Relaxed structures: In0.375Al0.625As0.375P0.625/AlAs0.5P0.5 on GaAs(110)

Each layer is strained to the substrate's lattice, and an alloy is one quasirandom cell.

Bulk In0.375Al0.625As0.375P0.625, strained in its (110) plane (10 Al, 6 As, 6 In and 10 P atoms), relaxed in r2SCAN+rVV10:
32
Lattice="7.9917 0 0 0 11.302 0 0 0 8.0805" pbc="T T T"
P 1.985 4.083 0.996
P 6.01 4.262 0.992
In 0.044 5.733 1.008
In 3.955 5.692 0.963
P 2.092 9.748 0.998
As 5.906 9.793 0.998
Al 3.924 11.203 1.008
In 0.072 11.262 0.967
As 3.877 1.267 3.033
In 5.955 2.809 3.024
P 0.023 7.262 3.03
As 0.107 1.382 3.145
Al 2.029 2.858 3.06
As 3.969 7.149 3.137
Al 6.012 8.524 3.105
Al 1.981 8.563 3.054
P 2.098 4.186 5.066
As 5.904 4.373 5.068
Al 3.908 5.711 5.101
In 0.092 5.753 5.052
P 1.986 9.861 5.063
P 6.008 9.907 5.066
Al 0.034 11.231 5.098
Al 3.968 11.183 5.053
P 0.116 1.38 6.954
Al 1.986 2.811 7.038
P 3.965 7.158 6.961
Al 2.021 8.521 7.044
Al 5.966 8.48 6.996
As 3.883 1.271 7.068
In 6.008 2.759 7.072
P 0.021 7.264 7.071

A superlattice of the two layers (52 Al, 28 As, 12 In and 36 P atoms), relaxed in r2SCAN:
128
Lattice="7.9917 0 0 0 11.302 0 0 0 31.7566" pbc="T T T"
P 5.995 4.177 0.889
In 0.022 5.674 1.03
In 3.976 5.675 0.978
P 2.1 9.759 0.996
As 5.894 9.779 1.048
In 0.051 11.249 1.022
Al 3.94 11.229 1.011
P 2 4.085 1.109
In 5.95 2.774 2.978
P 0.02 7.239 3.031
As 3.873 1.235 3.069
Al 2.037 2.833 3.134
Al 1.985 8.547 3.05
Al 6.01 8.501 3.14
As 0.109 1.364 3.2
As 3.973 7.126 3.158
As 5.905 4.341 5.034
P 2.1 4.17 5.118
In 0.09 5.733 5.066
Al 3.914 5.687 5.126
P 1.985 9.824 5.078
P 6.011 9.877 5.103
Al 3.969 11.147 5.082
Al 0.035 11.202 5.14
P 0.117 1.348 6.996
P 3.97 7.127 6.995
Al 5.969 8.451 7.03
As 3.885 1.242 7.089
In 6.009 2.737 7.059
Al 1.987 2.782 7.071
P 0.02 7.231 7.098
Al 2.021 8.486 7.061
P 1.985 4.058 9.097
P 6.009 4.225 9.078
In 0.04 5.703 9.122
In 3.958 5.663 9.086
P 2.093 9.716 9.095
As 5.905 9.76 9.114
In 0.07 11.231 9.092
Al 3.925 11.171 9.108
As 3.873 1.231 11.133
Al 2.03 2.831 11.145
In 5.953 2.775 11.119
P 0.023 7.23 11.151
Al 1.982 8.53 11.15
Al 6.012 8.489 11.219
As 0.11 1.351 11.274
As 3.97 7.115 11.274
P 2.091 4.17 13.129
As 5.907 4.345 13.163
In 0.083 5.738 13.192
P 1.983 9.814 13.16
P 6.01 9.866 13.178
Al 3.969 11.143 13.153
Al 0.032 11.196 13.228
Al 3.915 5.69 13.259
P 0.107 1.3 15.132
As 3.899 1.274 15.131
Al 1.974 2.781 15.068
Al 2.008 8.472 15.137
Al 5.975 8.496 15.149
In 6.028 2.755 15.183
P 3.985 7.118 15.168
P 0 7.196 15.269
As 1.995 4.274 17.043
Al 3.976 5.755 17.122
P 5.991 9.891 17.103
Al 7.967 11.261 17.08
As 5.991 4.365 17.236
Al 0.016 5.757 17.156
As 2.008 9.871 17.152
Al 4.03 11.265 17.177
As 7.973 1.425 19.042
Al 2.041 2.798 19.021
P 4.013 1.427 19.062
Al 5.949 2.85 19.146
P 4.004 7.121 19.08
P 7.983 7.122 19.097
Al 1.997 8.441 19.134
Al 5.995 8.492 19.053
As 2.012 4.291 20.973
P 5.977 4.295 21.03
Al 4.042 5.713 21.007
Al 7.943 5.664 20.971
P 2.014 9.911 21.002
P 5.977 9.904 20.983
Al 7.989 11.231 20.986
Al 3.998 11.28 20.96
As 4.01 1.424 22.95
As 7.976 1.425 22.929
Al 5.991 2.885 22.934
P 4.008 7.127 22.935
As 7.981 7.128 22.941
Al 2.047 8.501 22.918
Al 5.946 8.54 22.947
Al 1.999 2.843 22.953
As 2.013 4.297 24.933
As 5.979 4.304 24.933
Al 0 5.72 24.949
Al 3.996 5.765 24.897
As 2.01 9.905 24.933
P 5.978 9.902 24.916
Al 7.942 11.273 24.897
Al 4.042 0.014 24.962
P 4.008 7.132 26.846
P 4.012 1.428 26.88
As 7.975 1.431 26.855
Al 2.046 2.798 26.886
Al 5.945 2.846 26.909
P 7.977 7.123 26.862
Al 1.998 8.455 26.918
Al 5.991 8.5 26.857
Al 7.949 5.658 28.736
As 2.018 4.289 28.843
P 5.97 4.295 28.795
Al 4.035 5.709 28.756
P 2.014 9.919 28.806
P 5.977 9.915 28.789
Al 0 11.233 28.786
Al 3.995 11.283 28.772
P 3.991 7.139 30.642
As 7.987 1.476 30.674
Al 5.976 2.871 30.709
As 0.008 7.169 30.65
Al 2.059 8.516 30.727
Al 5.937 8.498 30.712
As 3.997 1.395 30.787
Al 2.01 2.843 30.839
